Relaxed crystal structures

Sr2PdGa3 (P-6m2), relaxed in r2SCAN:
{"group": "P-6m2", "cell": {"a": 4.328, "c": 9.332}, "sites": [["Sr", "2g", 0, 0, 0.2446], ["Pd", "1c", "1/3", "2/3", 0], ["Ga", "1d", "1/3", "2/3", 0.5], ["Ga", "1e", "2/3", "1/3", 0], ["Ga", "1f", "2/3", "1/3", 0.5]]}

Sr2Au3Bi (Fmmm), relaxed in r2SCAN:
{"group": "Fmmm", "cell": {"a": 8.225, "b": 9.676, "c": 16.743}, "sites": [["Sr", "8f", 0.25, 0.25, 0.25], ["Sr", "8g", 0.235, 0, 0], ["Au", "8i", 0, 0, 0.1652], ["Au", "16m", 0, 0.2436, 0.0818], ["Bi", "8i", 0, 0, 0.3365]]}

Sr2Rh3Zn (R-3m), relaxed in r2SCAN:
{"group": "R-3m", "cell": {"a": 5.583, "c": 12.713}, "sites": [["Sr", "6c", 0, 0, 0.3749], ["Rh", "9d", 0.5, 0, 0.5], ["Zn", "3a", 0, 0, 0]]}

Sr2Rh3Zn (R-3m), relaxed in PBEsol:
{"group": "R-3m", "cell": {"a": 5.513, "c": 12.689}, "sites": [["Sr", "6c", 0, 0, 0.3755], ["Rh", "9d", 0.5, 0, 0.5], ["Zn", "3a", 0, 0, 0]]}

Sr2PtZn3 (Cm), relaxed in r2SCAN:
{"group": "Cm", "cell": {"a": 12.079, "b": 4.249, "c": 7.395, "beta": 131.6}, "sites": [["Sr", "2a", 0.545, 0, 0.295], ["Sr", "2a", 0.4078, 0, 0.624], ["Pt", "2a", 0.105, 0, 0.0501], ["Zn", "2a", 0.186, 0, 0.7988], ["Zn", "2a", 0.7543, 0, 0.128], ["Zn", "2a", 0.8359, 0, 0.8768]]}

Sr2Au3Si (Pmm2), relaxed in r2SCAN:
{"group": "Pmm2", "cell": {"a": 4.137, "b": 4.548, "c": 7.907}, "sites": [["Sr", "1a", 0, 0, 0], ["Sr", "1b", 0, 0.5, 0.4862], ["Au", "1c", 0.5, 0, 0.332], ["Au", "1c", 0.5, 0, 0.6898], ["Au", "1d", 0.5, 0.5, 0.1251], ["Si", "1d", 0.5, 0.5, 0.8103]]}

Sr2Au3Si (Cm), relaxed in r2SCAN:
{"group": "Cm", "cell": {"a": 11.118, "b": 4.6, "c": 7.733, "beta": 134.14}, "sites": [["Sr", "2a", 0.535, 0, 0.285], ["Sr", "2a", 0.4414, 0, 0.6716], ["Si", "2a", 0.1686, 0, 0.0853], ["Au", "2a", 0.1592, 0, 0.7249], ["Au", "2a", 0.7969, 0, 0.2384], ["Au", "2a", 0.8647, 0, 0.8759]]}

Sr2Au3Bi (Imm2), relaxed in r2SCAN:
{"group": "Imm2", "cell": {"a": 4.801, "b": 8.23, "c": 8.419}, "sites": [["Sr", "4d", 0, 0.2587, 0], ["Au", "2a", 0, 0, 0.3338], ["Au", "2a", 0, 0, 0.6608], ["Au", "2b", 0, 0.5, 0.6772], ["Bi", "2b", 0, 0.5, 0.3389]]}
